Relaxed crystal structures

Hf4ZrN6 (Cmcm), relaxed in r2SCAN:
{"group": "Cmcm", "cell": {"a": 3.119, "b": 10.516, "c": 15.991}, "sites": [["Hf", "8f", 0, 0.1032, 0.1384], ["Hf", "8f", 0, 0.366, 0.0463], ["Zr", "4c", 0, 0.8549, 0.25], ["N", "4a", 0, 0, 0], ["N", "4c", 0, 0.2056, 0.25], ["N", "8f", 0, 0.2707, 0.5851], ["N", "8f", 0, 0.4599, 0.1655]]}

Hf4TiN6 (Cmcm), relaxed in r2SCAN:
{"group": "Cmcm", "cell": {"a": 3.072, "b": 10.45, "c": 16.041}, "sites": [["Hf", "8f", 0, 0.1115, 0.1457], ["Hf", "8f", 0, 0.3698, 0.0483], ["Ti", "4c", 0, 0.8725, 0.25], ["N", "4a", 0, 0, 0], ["N", "4c", 0, 0.2256, 0.25], ["N", "8f", 0, 0.2738, 0.5802], ["N", "8f", 0, 0.465, 0.1658]]}

YHf4N6 (Cmcm), relaxed in r2SCAN:
{"group": "Cmcm", "cell": {"a": 3.169, "b": 10.584, "c": 16.274}, "sites": [["Y", "4c", 0, 0.148, 0.25], ["Hf", "8f", 0, 0.1067, 0.638], ["Hf", "8f", 0, 0.3694, 0.548], ["N", "4a", 0, 0, 0], ["N", "4c", 0, 0.8088, 0.25], ["N", "8f", 0, 0.2709, 0.0815], ["N", "8f", 0, 0.466, 0.6588]]}

AcHf4N6 (Cmcm), relaxed in r2SCAN:
{"group": "Cmcm", "cell": {"a": 3.249, "b": 10.704, "c": 16.715}, "sites": [["Ac", "4c", 0, 0.1508, 0.25], ["Hf", "8f", 0, 0.1042, 0.6331], ["Hf", "8f", 0, 0.3695, 0.5452], ["N", "4a", 0, 0, 0], ["N", "4c", 0, 0.8345, 0.25], ["N", "8f", 0, 0.27, 0.0809], ["N", "8f", 0, 0.4689, 0.6499]]}

ThHf4N6 (Cmcm), relaxed in r2SCAN:
{"group": "Cmcm", "cell": {"a": 3.227, "b": 10.621, "c": 16.268}, "sites": [["Th", "4c", 0, 0.1536, 0.25], ["Hf", "8f", 0, 0.1013, 0.6315], ["Hf", "8f", 0, 0.3652, 0.5456], ["N", "4a", 0, 0, 0], ["N", "4c", 0, 0.8218, 0.25], ["N", "8f", 0, 0.2689, 0.0849], ["N", "8f", 0, 0.4626, 0.6584]]}

ScHf4N6 (Cmcm), relaxed in r2SCAN:
{"group": "Cmcm", "cell": {"a": 3.113, "b": 10.496, "c": 16.141}, "sites": [["Hf", "8f", 0, 0.1085, 0.1411], ["Hf", "8f", 0, 0.3695, 0.0489], ["Sc", "4c", 0, 0.8557, 0.25], ["N", "4a", 0, 0, 0], ["N", "4c", 0, 0.2065, 0.25], ["N", "8f", 0, 0.2723, 0.581], ["N", "8f", 0, 0.4651, 0.1628]]}
